Relaxed structures: I4/mmm In(101) on P63/mmc Ti2GaN(0001)

3 cells of In(101) on 4 of Ti2GaN(0001), with [13-1] along [11-20]; the film is strained by +4.5% and +3.9% in the plane and −7.2% along its normal. The learned potential PET-MAD placed the film on the substrate, for up to three pairs of terminations. DFT then relaxed up to 6 Å on each side of the interface, with the rest of the substrate held and the rest of the film rigid, and the same atoms of each slab alone.

The interface (Ga8In15N8Ti16), relaxed in r2SCAN+rVV10:
47
Lattice="5.9861 0 0 -2.993 5.1841 0 0 0 38.4" pbc="T T F"
Ga -0.003 1.727 7.501
Ga 2.99 1.727 7.501
Ga -1.499 4.319 7.501
Ga 1.494 4.319 7.501
Ti 1.493 0.864 9.658
Ti 4.486 0.864 9.658
Ti -0.003 3.456 9.658
Ti 2.99 3.456 9.658
N 2.988 0.002 10.811
N 5.981 0.002 10.811
N 1.492 2.594 10.811
N 4.485 2.594 10.811
Ti -0.005 1.729 11.967
Ti 2.988 1.729 11.967
Ti -1.502 4.321 11.967
Ti 1.491 4.321 11.967
Ga 1.497 0.864 14.101
Ga 4.49 0.864 14.101
Ga 0 3.456 14.101
Ga 2.993 3.456 14.101
Ti 0.007 1.727 16.255
Ti 3.002 1.726 16.259
Ti -1.492 4.323 16.26
Ti 1.502 4.317 16.259
N 2.993 0.002 17.439
N -1.491 2.614 17.403
N 1.516 2.581 17.404
N 2.977 5.179 17.405
Ti 1.46 0.845 18.54
Ti 4.482 0.91 18.537
Ti 0.04 3.444 18.535
Ti 2.991 3.461 18.579
In 2.389 1.794 20.963
In -1.231 3.762 20.958
In 1.862 4.825 20.954
In 0.969 0.099 23.354
In 4.095 1.657 23.358
In 0.904 3.381 23.36
In -0.018 1.686 25.736
In 2.975 3.414 25.736
In -0.018 5.142 25.736
In 1.989 1.663 28.21
In -1.004 3.391 28.21
In 1.989 5.119 28.21
In 3.995 1.658 30.808
In 1.002 3.386 30.808
In -1.991 5.114 30.808

The strained slab of I4/mmm In(101) alone (In15), relaxed in r2SCAN+rVV10:
15
Lattice="5.9861 0 0 -2.993 5.1841 0 0 0 24" pbc="T T F"
In 4.98 0.035 7.014
In 1.987 1.763 7.014
In -1.006 3.491 7.014
In 1.048 0.115 9.596
In 4.041 1.843 9.596
In 1.048 3.571 9.596
In 2.993 0.017 12
In 0 1.745 12
In 2.993 3.473 12
In 2.007 1.722 14.473
In -0.986 3.45 14.473
In 2.007 5.178 14.473
In 4.013 1.717 17.072
In 1.02 3.445 17.072
In -1.973 5.173 17.072
